Relaxed surfaces of KSc18B30Sb6 (P-31m)

Miller indices refer to the conventional cell with roughly a = 5.5 Å, c = 28.4 Å. A slab's termination, or an adsorbate's site, needn't be the most stable one. Unless it was free, the lattice is the bulk crystal's, which may come from another functional.

A (0001) slab (60 B, 2 K, 12 Sb and 36 Sc atoms), relaxed in r2SCAN:
110
Lattice="5.499 0 0 0 9.5246 0 0 0 44.0631" pbc="T T F"
K 0.011 0 8.121
Sb 3.674 3.177 10.809
Sb 0.921 4.762 10.815
Sb 3.674 6.348 10.809
Sb 3.611 0 10.872
Sb 0.935 1.635 10.879
Sb 0.935 7.89 10.879
Sc 5.498 0 13.321
Sc 2.752 1.594 13.323
Sc 5.496 3.182 13.32
Sc 2.751 4.762 13.313
Sc 5.496 6.343 13.32
Sc 2.752 7.931 13.323
B 1.833 0 14.972
B 3.666 0 14.988
B 0.916 1.588 14.989
B 4.584 1.588 14.973
B 1.833 3.176 14.973
B 3.665 3.176 14.99
B 0.917 4.762 14.991
B 4.582 4.762 14.975
B 1.833 6.348 14.973
B 3.665 6.348 14.99
B 0.916 7.936 14.989
B 4.584 7.937 14.973
Sc 0 0 16.768
Sc 2.75 1.587 16.769
Sc 0 3.175 16.77
Sc 2.75 4.762 16.77
Sc 0 6.35 16.77
Sc 2.75 7.937 16.769
B 1.833 0 18.514
B 3.666 0 18.514
B 0.916 1.587 18.514
B 4.583 1.587 18.515
B 1.833 3.175 18.515
B 3.666 3.175 18.514
B 0.916 4.762 18.515
B 4.583 4.762 18.515
B 1.833 6.35 18.515
B 3.666 6.35 18.514
B 0.916 7.937 18.514
B 4.583 7.937 18.515
Sc 0 0 20.274
Sc 2.75 1.587 20.274
Sc 0 3.175 20.274
Sc 2.75 4.762 20.274
Sc 0 6.35 20.274
Sc 2.75 7.937 20.274
B 1.833 0 22.032
B 3.666 0 22.032
B 0.916 1.587 22.032
B 4.583 1.587 22.032
B 1.833 3.175 22.031
B 3.666 3.175 22.032
B 0.917 4.762 22.032
B 4.583 4.762 22.032
B 1.833 6.35 22.031
B 3.666 6.35 22.032
B 0.916 7.937 22.032
B 4.583 7.937 22.032
Sc 0 0 23.789
Sc 2.75 1.587 23.789
Sc 0 3.175 23.789
Sc 2.75 4.762 23.789
Sc 0 6.35 23.789
Sc 2.75 7.937 23.789
B 1.833 0 25.549
B 3.666 0 25.548
B 0.917 1.588 25.549
B 4.583 1.588 25.549
B 1.833 3.175 25.549
B 3.666 3.175 25.549
B 0.916 4.762 25.549
B 4.583 4.762 25.549
B 1.833 6.35 25.549
B 3.666 6.35 25.549
B 0.917 7.937 25.549
B 4.583 7.937 25.549
Sc 0 0 27.293
Sc 2.75 1.587 27.294
Sc 0 3.175 27.295
Sc 2.75 4.762 27.295
Sc 0 6.35 27.295
Sc 2.75 7.937 27.294
B 1.833 0 29.072
B 3.667 0 29.088
B 0.917 1.586 29.09
B 4.583 1.586 29.073
B 1.833 3.174 29.074
B 3.665 3.174 29.09
B 0.916 4.762 29.091
B 4.583 4.762 29.075
B 1.833 6.351 29.074
B 3.665 6.35 29.09
B 0.917 7.939 29.09
B 4.583 7.938 29.073
Sc 5.498 0 30.75
Sc 2.753 1.581 30.743
Sc 5.496 3.168 30.74
Sc 2.751 4.762 30.742
Sc 5.496 6.356 30.74
Sc 2.753 7.944 30.743
Sb 1.829 0 33.248
Sb 1.814 3.128 33.184
Sb 4.638 4.762 33.191
Sb 1.814 6.397 33.184
Sb 4.575 1.585 33.254
Sb 4.575 7.939 33.254
K 2.739 4.762 35.943

A (10-10) slab (90 B, 3 K, 18 Sb and 54 Sc atoms), relaxed in r2SCAN:
165
Lattice="5.499 0 0 0 28.5031 0 0 0 28.2988" pbc="T T F"
Sc 0.042 8.408 7.534
Sb 1.755 10.927 7.469
Sb 3.744 17.576 7.469
Sc 5.457 20.095 7.534
Sc 5.492 5.188 7.747
Sc 0.007 23.315 7.747
Sc 5.497 1.742 7.792
Sc 0.002 26.761 7.792
B 1.923 6.953 7.959
B 3.59 6.954 7.954
B 1.909 21.549 7.954
B 3.576 21.55 7.959
B 1.933 0 8.061
B 3.566 0 8.061
B 1.931 3.49 8.051
B 3.567 3.486 8.05
B 1.932 25.018 8.05
B 3.568 25.013 8.051
K 2.75 14.252 8.64
Sb 4.662 11.043 8.865
Sb 0.837 17.46 8.865
Sc 2.767 8.721 9.274
Sc 2.732 19.782 9.274
B 0.891 0 9.442
B 4.608 0 9.442
B 0.893 3.514 9.436
B 4.605 3.512 9.437
B 0.898 7.033 9.392
B 4.607 7.013 9.385
B 0.892 21.49 9.385
B 4.601 21.47 9.392
B 0.894 24.992 9.437
B 4.607 24.989 9.436
Sc 2.749 1.753 9.499
Sc 2.752 5.264 9.465
Sc 2.747 23.239 9.465
Sc 2.75 26.75 9.499
Sb 1.734 11.272 10.474
Sb 3.765 17.231 10.474
Sc 5.479 8.775 10.921
Sc 0.02 19.728 10.921
B 1.83 -0.001 11.039
B 3.669 0.001 11.039
Sc 5.498 1.767 11.018
B 1.83 3.534 11.032
B 3.665 3.534 11.033
Sc 5.497 5.298 10.997
B 1.821 7.082 10.977
B 3.665 7.107 10.979
B 1.834 21.396 10.979
B 3.678 21.422 10.977
Sc 0.002 23.205 10.997
B 1.834 24.969 11.033
B 3.669 24.969 11.032
Sc 0.001 26.736 11.018
Sc 2.727 8.803 12.485
Sc 2.773 19.7 12.485
B 0.911 -0.001 12.595
B 4.588 0.001 12.595
Sc 2.749 1.772 12.58
B 0.909 3.55 12.591
B 4.585 3.55 12.591
Sc 2.745 5.322 12.562
B 0.906 7.131 12.564
B 4.576 7.112 12.57
Sb 4.563 11.236 12.619
Sb 0.936 17.267 12.619
B 0.923 21.391 12.57
B 4.593 21.372 12.564
Sc 2.754 23.181 12.562
B 0.915 24.953 12.591
B 4.59 24.953 12.591
Sc 2.75 26.731 12.58
B 1.836 0.001 14.149
B 3.663 -0.001 14.149
Sc 5.498 1.779 14.149
B 1.834 3.557 14.149
B 3.659 3.555 14.149
Sc 5.494 5.323 14.149
B 1.84 7.116 14.149
B 3.65 7.135 14.149
Sc 0.009 8.77 14.149
Sb 1.909 11.238 14.149
K 0 14.252 14.149
Sb 3.59 17.265 14.149
Sc 5.49 19.733 14.149
B 1.849 21.368 14.149
B 3.659 21.387 14.149
Sc 0.005 23.18 14.149
B 1.84 24.948 14.149
B 3.665 24.946 14.149
Sc 0.001 26.724 14.149
B 0.911 -0.001 15.704
B 4.588 0.001 15.704
Sc 2.749 1.772 15.719
B 0.909 3.55 15.708
B 4.585 3.55 15.708
Sc 2.745 5.322 15.737
B 0.906 7.131 15.734
B 4.576 7.112 15.729
Sb 4.563 11.236 15.68
Sb 0.936 17.267 15.68
B 0.923 21.391 15.729
B 4.593 21.372 15.734
Sc 2.754 23.181 15.737
B 0.915 24.953 15.708
B 4.59 24.953 15.708
Sc 2.75 26.731 15.719
Sc 2.727 8.803 15.814
Sc 2.773 19.7 15.814
B 1.83 -0.001 17.26
B 3.669 0.001 17.26
Sc 5.498 1.767 17.281
B 1.83 3.534 17.267
B 3.665 3.534 17.266
Sc 5.497 5.298 17.302
B 1.821 7.082 17.322
B 3.665 7.107 17.32
B 1.834 21.396 17.32
B 3.678 21.422 17.322
Sc 0.002 23.205 17.302
B 1.834 24.969 17.266
B 3.669 24.969 17.267
Sc 0.001 26.736 17.281
Sc 5.479 8.775 17.378
Sc 0.02 19.728 17.378
Sb 1.734 11.272 17.824
Sb 3.765 17.231 17.824
Sc 2.749 1.753 18.8
Sc 2.752 5.264 18.834
Sc 2.747 23.239 18.834
Sc 2.75 26.75 18.8
B 0.891 0 18.857
B 4.608 0 18.857
B 0.893 3.514 18.862
B 4.605 3.512 18.862
B 0.898 7.033 18.907
B 4.607 7.013 18.914
B 0.892 21.49 18.914
B 4.601 21.47 18.907
B 0.894 24.992 18.862
B 4.607 24.989 18.862
Sc 2.767 8.721 19.025
Sc 2.732 19.782 19.025
Sb 4.662 11.043 19.434
Sb 0.837 17.46 19.434
K 2.75 14.252 19.659
B 1.933 0 20.237
B 3.566 0 20.237
B 1.931 3.49 20.248
B 3.567 3.486 20.248
B 1.932 25.018 20.248
B 3.568 25.013 20.248
B 1.923 6.953 20.34
B 3.59 6.954 20.344
B 1.909 21.549 20.344
B 3.576 21.55 20.34
Sc 5.497 1.742 20.507
Sc 0.002 26.761 20.507
Sc 5.492 5.188 20.551
Sc 0.007 23.315 20.551
Sc 0.042 8.408 20.765
Sb 1.755 10.927 20.83
Sb 3.744 17.576 20.83
Sc 5.457 20.095 20.765

A (2-1-14) slab (150 B, 5 K, 30 Sb and 90 Sc atoms), relaxed in r2SCAN with the first 89 atoms held:
275
Lattice="9.5246 0 0 0 30.5514 0 0 0 28.2607" pbc="T T F"
B 0 5.91 12.469
B 3.175 5.91 12.469
B 6.35 5.91 12.469
B 0 21.327 12.524
B 3.175 21.327 12.524
B 6.35 21.327 12.524
B 1.587 28.901 12.499
B 4.762 28.901 12.5
B 7.937 28.901 12.499
Sc 1.587 3.919 12.683
Sc 4.762 3.918 12.683
Sc 7.937 3.919 12.683
Sb 0 16.82 12.725
Sc 0 26.933 12.722
Sc 3.175 26.933 12.722
Sc 6.35 26.933 12.722
Sb 3.155 16.808 12.757
Sb 6.369 16.808 12.757
Sc 1.587 19.457 12.785
Sc 4.762 19.458 12.785
Sc 7.937 19.457 12.785
B 0 1.961 12.91
B 3.175 1.961 12.91
B 6.35 1.961 12.91
B 1.587 24.96 12.944
B 4.762 24.96 12.943
B 7.937 24.96 12.944
K 0 13.296 13.355
B 1.587 1.632 13.766
B 4.762 1.632 13.766
B 7.937 1.632 13.766
B 0 24.631 13.799
B 3.175 24.631 13.799
B 6.35 24.631 13.799
Sc 1.587 7.135 13.924
Sc 4.762 7.134 13.924
Sc 7.937 7.135 13.924
Sb 0 9.772 13.984
Sb 3.155 9.784 13.952
Sb 6.369 9.784 13.952
Sc 1.587 22.674 14.026
Sc 4.762 22.674 14.026
Sc 7.937 22.674 14.026
Sc 0 30.21 13.987
Sc 3.175 30.21 13.987
Sc 6.35 30.21 13.987
B 0 5.265 14.185
B 3.175 5.265 14.185
B 6.35 5.265 14.185
B 0 20.682 14.24
B 3.175 20.683 14.24
B 6.35 20.683 14.24
B 1.587 28.242 14.21
B 4.762 28.242 14.21
B 7.937 28.242 14.21
B 1.587 4.92 15.034
B 4.762 4.92 15.034
B 7.937 4.92 15.034
B 1.587 20.338 15.089
B 4.762 20.338 15.089
B 7.937 20.338 15.089
B 0 27.912 15.065
B 3.175 27.912 15.065
B 6.35 27.912 15.065
Sc 0 2.928 15.248
Sc 3.175 2.929 15.249
Sc 6.35 2.929 15.249
Sb 1.607 15.818 15.322
Sb 4.762 15.831 15.291
Sb 7.917 15.818 15.322
Sc 1.587 25.944 15.288
Sc 4.762 25.944 15.288
Sc 7.937 25.944 15.288
Sc 0 18.468 15.35
Sc 3.175 18.468 15.35
Sc 6.35 18.468 15.35
B 1.587 0.971 15.476
B 4.762 0.971 15.476
B 7.937 0.971 15.476
B 0 23.971 15.509
B 3.175 23.971 15.509
B 6.35 23.971 15.509
K 4.762 12.306 15.92
B 0 0.642 16.331
B 3.175 0.642 16.331
B 6.35 0.642 16.331
B 1.587 23.641 16.364
B 4.762 23.641 16.364
B 7.937 23.641 16.364
Sb 3.183 11.305 7.628
Sb 6.342 11.305 7.628
Sb 0 11.17 7.813
B 0 3.67 8.147
B 3.175 3.674 8.151
B 6.35 3.674 8.151
B 1.587 26.664 8.174
B 4.762 26.665 8.174
B 7.937 26.664 8.174
Sc 1.611 8.675 8.31
Sc 7.914 8.675 8.31
B 1.588 3.522 8.565
B 4.762 3.526 8.567
B 7.937 3.522 8.565
B 0 26.51 8.59
B 3.175 26.51 8.589
B 6.35 26.51 8.589
Sc 4.762 8.978 8.674
Sc 0 1.408 8.835
Sc 3.176 1.408 8.832
Sc 6.349 1.408 8.832
Sc 1.587 24.394 8.847
Sc 4.762 24.397 8.847
Sc 7.937 24.394 8.847
K 0 14.616 8.995
B 0 7.308 9.276
B 3.189 7.334 9.312
B 6.335 7.334 9.312
B 0 22.723 9.379
B 3.175 22.729 9.38
B 6.349 22.729 9.38
B 1.588 30.289 9.37
B 4.762 30.29 9.369
B 7.937 30.289 9.37
Sb 4.762 17.996 9.898
B 1.588 6.951 9.981
B 4.762 6.988 10.026
B 7.937 6.951 9.981
Sb 1.62 17.928 9.993
Sb 7.904 17.928 9.993
B 1.587 22.337 10.045
B 4.762 22.344 10.048
B 7.938 22.337 10.045
B 0 29.905 10.024
B 3.175 29.905 10.024
B 6.35 29.905 10.024
Sc 0 5.005 10.115
Sc 3.178 5.011 10.121
Sc 6.346 5.011 10.121
Sb 1.941 11.049 10.231
Sb 7.584 11.049 10.231
Sc 0 20.471 10.178
Sc 3.18 20.477 10.17
Sc 6.344 20.477 10.17
Sc 1.588 27.972 10.159
Sc 4.762 27.972 10.158
Sc 7.937 27.972 10.159
K 4.762 14.265 10.286
B 1.589 2.93 10.354
B 4.762 2.929 10.354
B 7.936 2.93 10.354
B 0 25.909 10.383
B 3.175 25.911 10.384
B 6.35 25.911 10.384
B 0 2.626 11.185
B 3.175 2.625 11.185
B 6.35 2.625 11.185
B 1.587 25.611 11.213
B 4.762 25.612 11.214
B 7.938 25.611 11.213
Sc 0 8.299 11.354
Sc 3.152 8.267 11.414
Sc 6.372 8.267 11.414
Sc 1.587 0.674 11.5
Sc 4.762 0.675 11.5
Sc 7.937 0.674 11.5
Sb 4.762 10.837 11.493
Sc 0 23.666 11.524
Sc 3.174 23.668 11.524
Sc 6.35 23.668 11.524
B 1.583 6.291 11.647
B 7.942 6.291 11.647
B 4.762 6.281 11.665
B 1.588 21.644 11.707
B 4.762 21.648 11.708
B 7.937 21.644 11.707
B 0 29.203 11.687
B 3.175 29.203 11.687
B 6.35 29.203 11.687
Sb 1.579 8.849 16.467
Sb 7.946 8.849 16.467
Sc 1.588 29.213 16.534
Sc 4.762 29.213 16.534
Sc 7.937 29.213 16.534
Sc 0 6.147 16.566
Sc 3.161 6.139 16.561
Sc 6.364 6.139 16.561
Sc 0 21.671 16.587
Sc 3.177 21.672 16.588
Sc 6.347 21.672 16.588
B 1.586 4.279 16.761
B 4.762 4.279 16.762
B 7.939 4.279 16.761
B 1.589 19.716 16.796
B 4.762 19.713 16.806
B 7.936 19.716 16.796
B 0 27.286 16.762
B 3.175 27.286 16.762
B 6.35 27.286 16.762
Sb 4.762 8.59 17.392
B 0 3.903 17.588
B 3.174 3.911 17.591
B 6.351 3.911 17.591
B 0 19.391 17.62
B 3.181 19.38 17.643
B 6.344 19.38 17.643
B 1.587 26.971 17.604
B 4.762 26.971 17.604
B 7.937 26.971 17.604
Sc 1.588 1.902 17.728
Sc 4.762 1.905 17.728
Sc 7.937 1.902 17.728
Sc 0 24.961 17.761
Sc 3.175 24.962 17.76
Sc 6.35 24.962 17.76
Sb 0 14.883 17.874
Sc 1.612 17.441 17.932
Sc 7.913 17.441 17.932
Sc 4.762 17.396 18.017
B 0 30.498 18.017
B 3.175 30.498 18.017
B 6.349 30.498 18.017
B 1.588 23.002 18.051
B 4.762 23.003 18.052
B 7.937 23.002 18.051
B 1.588 30.188 18.811
B 4.762 30.192 18.811
B 7.937 30.188 18.811
B 0 22.702 18.854
B 3.174 22.704 18.853
B 6.35 22.704 18.853
Sc 4.762 5.009 19.147
Sc 0 28.217 19.116
Sc 3.174 28.217 19.117
Sc 6.35 28.217 19.117
Sc 1.575 4.991 19.162
Sc 7.95 4.991 19.162
Sb 2.782 14.755 19.246
Sb 6.743 14.755 19.246
Sc 1.584 20.756 19.158
Sc 4.762 20.762 19.164
Sc 7.941 20.756 19.158
B 0 3.112 19.264
B 3.176 3.123 19.266
B 6.349 3.123 19.266
B 0 18.776 19.282
B 3.173 18.82 19.333
B 6.351 18.82 19.333
B 1.587 26.243 19.283
B 4.762 26.242 19.282
B 7.937 26.243 19.283
Sb 0 7.523 19.391
Sb 3.118 7.497 19.604
Sb 6.407 7.497 19.604
K 0 11.656 19.739
B 1.587 2.672 19.93
B 4.762 2.682 19.929
B 7.938 2.672 19.93
B 0 25.816 19.946
B 3.175 25.817 19.945
B 6.35 25.817 19.945
B 1.568 18.473 20.022
B 7.957 18.473 20.022
B 4.762 18.509 20.065
Sc 0 0.941 20.315
Sc 3.176 0.946 20.314
Sc 6.348 0.946 20.314
Sc 1.587 24.067 20.338
Sc 4.762 24.068 20.337
Sc 7.938 24.067 20.338
Sc 0 16.821 20.687
Sc 3.151 17.187 21.093
Sc 6.374 17.187 21.093
Sb 4.762 14.714 21.654
Sb 1.6 14.607 21.883
Sb 7.925 14.607 21.883

A (0001) slab (30 B, 1 K, 6 Sb and 18 Sc atoms), relaxed in r2SCAN with the first 39 atoms held:
55
Lattice="5.499 0 0 -2.7495 4.7623 0 0 0 41.0016" pbc="T T F"
Sc 0 0 13.71
Sc 2.75 1.587 13.709
Sc 0 3.175 13.709
B 1.833 0 15.454
B 3.666 0 15.453
B -0.917 1.587 15.454
B 0.917 1.587 15.453
B -1.833 3.175 15.453
B 1.833 3.175 15.454
Sc 0 0 17.214
Sc 2.75 1.587 17.214
Sc 0 3.175 17.214
B 1.833 0 18.97
B 3.666 0 18.97
B -0.917 1.587 18.97
B 0.917 1.587 18.97
B -1.833 3.175 18.97
B 1.833 3.175 18.97
Sc 0 0 20.726
Sc 2.75 1.587 20.726
Sc 0 3.175 20.726
B 1.833 0 22.487
B 3.666 0 22.486
B -0.917 1.587 22.487
B 0.917 1.587 22.486
B -1.833 3.175 22.486
B 1.833 3.175 22.487
Sc 0 0 24.23
Sc 2.75 1.587 24.231
Sc 0 3.175 24.231
B 1.833 0 26.012
B 3.666 0 26.028
B -0.916 1.587 26.012
B 0.916 1.587 26.028
B -1.833 3.175 26.028
B 1.833 3.175 26.012
Sc 0 0 27.678
Sc 2.75 1.587 27.679
Sc 0 3.175 27.679
Sb 3.666 0 7.731
Sb 0.916 1.587 7.731
Sb -1.833 3.175 7.731
Sc 0 0 10.254
Sc 2.75 1.587 10.254
Sc 0 3.175 10.254
B 1.833 0 11.912
B 3.666 0 11.929
B -0.917 1.588 11.912
B 0.916 1.587 11.929
B -1.833 3.175 11.929
B 1.833 3.175 11.912
Sb 1.875 0 30.148
Sb -0.938 1.624 30.148
Sb 1.812 3.138 30.148
K 0 0 33.03

A (10-12) slab (90 B, 3 K, 18 Sb and 54 Sc atoms), relaxed in r2SCAN with the first 63 atoms held:
165
Lattice="5.499 0 0 0 30.0524 0 0 0 29.1637" pbc="T T F"
Sb 1.822 9.613 12.087
Sc 0 29.706 12.127
B 0.917 5.184 12.302
B 4.583 5.169 12.297
B 1.833 20.34 12.345
B 3.666 20.355 12.35
Sc 2.75 25.871 12.52
Sb 0.928 15.911 12.56
B 1.833 1.324 12.685
B 3.666 1.323 12.685
Sc 2.75 6.75 12.825
Sc 0 22.044 12.915
B 0.917 27.537 13.076
B 4.583 27.537 13.076
Sc 0 2.977 13.238
Sc 2.75 18.271 13.327
B 1.833 23.699 13.467
B 3.666 23.698 13.467
Sb 4.605 9.104 13.612
Sc 2.75 29.202 13.633
B 1.833 4.666 13.802
B 3.666 4.681 13.807
B 4.583 19.837 13.851
B 0.916 19.852 13.856
Sb 3.677 15.421 14.028
Sc 0 25.368 14.025
B 0.917 0.82 14.191
B 4.583 0.82 14.191
Sc 0 6.247 14.331
Sc 2.75 21.541 14.42
K 2.75 12.008 14.582
B 1.833 27.033 14.582
B 3.666 27.034 14.582
Sc 2.75 2.474 14.744
Sc 0 17.768 14.833
B 0.917 23.195 14.973
B 4.583 23.195 14.973
Sb 1.822 8.595 15.136
Sc 0 28.699 15.138
B 0.916 4.178 15.313
B 4.583 4.163 15.308
B 1.833 19.334 15.356
B 3.666 19.349 15.361
Sc 2.75 24.865 15.531
Sb 0.894 14.911 15.552
B 1.833 0.317 15.697
B 3.666 0.316 15.696
Sc 2.75 5.744 15.836
Sc 0 21.038 15.926
B 0.917 26.531 16.088
B 4.583 26.53 16.087
Sc 0 1.971 16.249
Sc 2.75 17.266 16.339
B 1.833 22.692 16.479
B 3.666 22.692 16.478
Sb 4.571 8.104 16.604
Sc 2.75 28.196 16.644
B 1.833 3.66 16.814
B 3.666 3.675 16.819
B 0.917 18.846 16.867
B 4.582 18.831 16.862
Sc 0 24.362 17.036
Sb 3.677 14.402 17.076
Sb 1.624 10.162 7.736
Sc 0.029 7.747 7.755
Sb 3.751 17.817 7.877
B 1.985 6.528 8.08
B 3.529 6.517 8.129
Sc 5.497 27.265 8.1
B 0.768 2.694 8.512
B 4.728 2.698 8.511
Sc 2.742 23.596 8.482
Sc 2.745 4.335 8.656
Sc 5.454 20.187 8.667
B 1.945 28.84 8.761
B 3.551 28.84 8.761
Sc 5.496 0.526 9.04
Sb 0.853 17.229 9.113
B 0.853 25.212 9.122
B 4.64 25.213 9.12
B 0.914 6.19 9.336
B 4.602 6.157 9.334
B 1.88 21.523 9.488
B 3.596 21.534 9.495
Sc 2.748 26.728 9.526
K 1.483 13.456 9.634
B 1.849 2.325 9.717
B 3.651 2.321 9.717
Sc 2.713 8.098 9.697
Sb 5.231 9.978 9.799
Sc 5.493 23.071 9.923
B 0.9 28.478 10.096
B 4.597 28.479 10.096
Sc 2.73 19.381 10.216
Sc 0.004 4.037 10.294
B 1.821 24.673 10.512
B 3.672 24.671 10.511
Sc 2.749 0.141 10.62
Sb 3.699 16.517 10.726
B 1.845 5.662 10.789
B 3.658 5.688 10.795
B 4.572 20.877 10.848
B 0.914 20.897 10.852
Sc 5.497 26.361 11.078
B 0.905 1.791 11.196
B 4.593 1.791 11.196
Sc 0.001 7.28 11.28
Sc 2.745 22.569 11.481
B 1.847 28.012 11.602
B 3.65 28.012 11.602
Sc 2.752 3.485 11.723
Sc 0.002 18.781 11.764
B 0.907 24.183 12.003
B 4.588 24.184 12.004
B 0.911 29.884 17.16
B 4.592 29.885 17.16
Sc 5.497 5.235 17.4
Sc 2.747 20.53 17.44
B 1.849 26.056 17.562
B 3.652 26.055 17.561
Sc 2.755 1.446 17.682
Sc 5.498 16.735 17.884
B 0.906 22.225 17.967
B 4.594 22.224 17.968
Sc 0.002 27.707 18.086
B 0.927 3.138 18.316
B 4.585 3.118 18.312
Sb 1.8 7.498 18.438
B 1.841 18.327 18.369
B 3.654 18.353 18.374
Sc 2.75 23.874 18.543
B 1.827 29.397 18.653
B 3.678 29.395 18.652
Sc 2.769 4.634 18.948
Sc 5.495 19.978 18.87
B 0.902 25.588 19.068
B 4.6 25.59 19.068
Sc 0.006 0.944 19.241
Sb 0.268 14.037 19.365
B 1.848 21.694 19.447
B 3.65 21.69 19.447
K 4.016 10.559 19.53
Sc 2.786 15.917 19.467
Sc 2.751 27.339 19.638
B 1.903 2.481 19.669
B 3.619 2.492 19.676
B 4.585 17.825 19.828
B 0.897 17.858 19.83
B 0.859 28.855 20.044
B 4.646 28.855 20.042
Sb 4.646 6.786 20.051
Sc 0.003 23.489 20.124
B 1.948 25.227 20.403
B 3.554 25.228 20.403
Sc 0.046 3.828 20.497
Sc 2.754 19.68 20.508
Sc 2.757 0.419 20.681
B 0.771 21.317 20.653
B 4.731 21.321 20.651
B 1.97 17.498 21.034
B 3.514 17.487 21.084
Sc 0.002 26.803 21.063
Sb 1.748 6.199 21.286
Sb 3.875 13.853 21.428
Sc 5.47 16.268 21.409

A (10-13) slab (90 B, 3 K, 18 Sb and 54 Sc atoms), relaxed in r2SCAN with the first 59 atoms held:
165
Lattice="5.499 0 0 2.7495 31.8833 0 0 0 28.1758" pbc="T T F"
B 1.833 19.492 11.881
B 3.666 19.492 11.881
B 4.583 23.347 12.037
B 6.416 23.348 12.038
B 3.666 27.202 12.194
B 7.332 27.203 12.194
Sc 5.499 13.429 12.393
B 4.583 31.065 12.355
B 6.416 31.079 12.362
Sc 2.75 17.221 12.518
Sb 0.928 10.489 12.717
Sc 5.499 21.066 12.67
Sb 4.605 3.602 12.794
Sc 2.75 24.917 12.824
Sc 5.499 28.762 12.976
Sc 5.499 0.672 13.102
B 1.833 14.904 13.132
B 3.666 14.918 13.14
B 4.583 18.781 13.3
B 6.416 18.78 13.3
B 3.666 22.636 13.457
B 7.332 22.636 13.457
B 4.583 26.492 13.614
B 6.416 26.491 13.613
Sc 2.75 12.717 13.812
B 3.666 30.368 13.781
B 7.332 30.354 13.774
Sc 5.499 16.511 13.938
Sb 3.677 9.796 14.101
Sc 2.75 20.355 14.089
Sb 1.822 2.882 14.231
K 2.75 6.339 14.166
Sc 5.499 24.206 14.244
Sc 2.75 28.05 14.395
Sc 5.499 31.844 14.521
B 4.583 14.193 14.552
B 6.416 14.207 14.559
B 1.833 18.07 14.719
B 3.666 18.069 14.719
B 4.583 21.924 14.876
B 6.416 21.925 14.876
B 3.666 25.78 15.032
B 7.332 25.78 15.033
Sc 5.499 12.005 15.231
B 4.583 29.642 15.193
B 6.416 29.657 15.2
Sc 2.75 15.799 15.357
Sb 0.894 9.076 15.538
Sc 5.499 19.643 15.508
Sb 4.571 2.188 15.615
Sc 2.75 23.495 15.663
Sc 5.499 27.339 15.814
Sc 2.75 31.132 15.939
B 1.833 13.481 15.971
B 3.666 13.496 15.978
B 4.583 17.358 16.138
B 6.416 17.358 16.138
B 1.833 21.213 16.295
B 3.666 21.214 16.295
Sb 2.761 13.548 7.837
Sb 1.711 5.073 7.919
Sc 2.72 16.289 8.009
B 3.52 25.221 8.075
B 7.477 25.22 8.075
Sc 2.784 2.465 8.338
Sc 5.495 19.447 8.345
B 4.728 29.13 8.258
B 6.266 29.128 8.259
B 0.78 1.112 8.398
B 4.74 1.12 8.379
Sc 2.749 23.025 8.405
Sc 5.496 26.895 8.489
Sc 2.743 30.755 8.634
B 4.647 17.216 9.05
B 6.339 17.215 9.053
Sb 4.351 5.17 9.228
B 1.882 20.921 9.207
B 3.616 20.921 9.208
B 4.6 24.716 9.235
B 6.398 24.716 9.234
Sc 5.503 14.917 9.404
B 3.649 28.605 9.398
B 7.345 28.606 9.4
B 1.856 0.59 9.557
B 3.658 0.604 9.57
Sb 1.053 12.012 9.566
Sc 2.747 18.707 9.723
K 1.576 8.187 9.803
Sc 5.499 22.428 9.808
Sc 2.749 26.341 10.034
Sc 5.46 2.372 10.192
Sc 5.496 30.229 10.207
B 1.822 16.425 10.316
B 3.673 16.428 10.31
B 4.581 20.196 10.5
B 6.415 20.197 10.5
B 3.659 24.013 10.635
B 7.339 24.014 10.635
Sb 1.984 4.432 10.813
B 4.596 27.874 10.788
B 6.4 27.874 10.788
Sc 2.746 14.218 10.87
B 3.651 31.783 10.94
B 7.34 31.763 10.938
Sb 3.508 11.374 11.069
Sc 5.495 17.969 11.171
Sc 2.749 21.787 11.301
Sc 5.5 25.615 11.394
Sc 2.75 29.471 11.547
Sc 2.729 1.433 11.647
B 4.585 15.611 11.68
B 6.411 15.627 11.689
B 4.592 25.054 16.411
B 6.407 25.058 16.412
B 7.337 28.926 16.647
Sc 2.771 11.253 16.694
B 3.664 28.942 16.655
Sc 5.498 15.094 16.787
Sc 2.749 18.93 16.884
Sc 5.5 22.761 17.016
Sc 2.754 26.575 17.158
Sb 1.989 1.29 17.272
B 4.598 12.794 17.395
B 6.408 12.814 17.399
Sb 3.533 8.263 17.508
B 1.839 16.704 17.545
B 3.662 16.703 17.544
Sc 5.503 30.332 17.468
B 4.581 20.538 17.686
B 6.417 20.537 17.686
B 3.67 24.335 17.83
B 7.331 24.335 17.83
B 4.577 28.114 18.021
B 6.426 28.116 18.015
Sc 2.753 14.363 18.143
Sc 5.538 10.329 18.154
Sc 5.5 18.3 18.371
K 4.16 4.503 18.531
Sc 2.75 22.094 18.513
Sc 5.501 25.813 18.599
Sb 4.442 0.652 18.771
B 1.845 12.098 18.769
B 3.642 12.111 18.782
B 4.603 16 18.938
B 6.399 15.998 18.937
Sc 2.745 29.623 18.931
B 1.888 19.825 18.978
B 3.612 19.824 18.977
Sb 1.163 7.539 19.095
B 4.644 23.579 19.128
B 6.356 23.579 19.129
B 3.602 27.32 19.28
B 7.409 27.32 19.277
Sc 5.506 13.833 19.697
Sc 2.751 17.701 19.767
Sc 5.5 21.334 19.838
B 4.72 11.595 19.944
Sc 2.716 10.229 19.995
B 6.259 11.587 19.961
Sc 2.753 25.086 19.974
B 1.979 15.498 20.097
B 3.525 15.497 20.098
Sc 5.529 28.238 20.32
Sb 3.801 7.622 20.406
Sb 5.511 30.977 20.507
